Relaxed crystal structures

Ca2TiWO6 (P21/c), relaxed in r2SCANh:
{"group": "P2_1/c", "cell": {"a": 5.408, "b": 5.541, "c": 9.382, "beta": 125.3}, "sites": [["Ca", "4e", 0.262, 0.0474, 0.749], ["Ti", "2a", 0, 0, 0], ["W", "2d", 0.5, 0, 0.5], ["O", "4e", 0.1672, 0.0218, 0.2499], ["O", "4e", 0.2442, 0.7155, 0.0439], ["O", "4e", 0.3376, 0.2085, 0.0437]]}
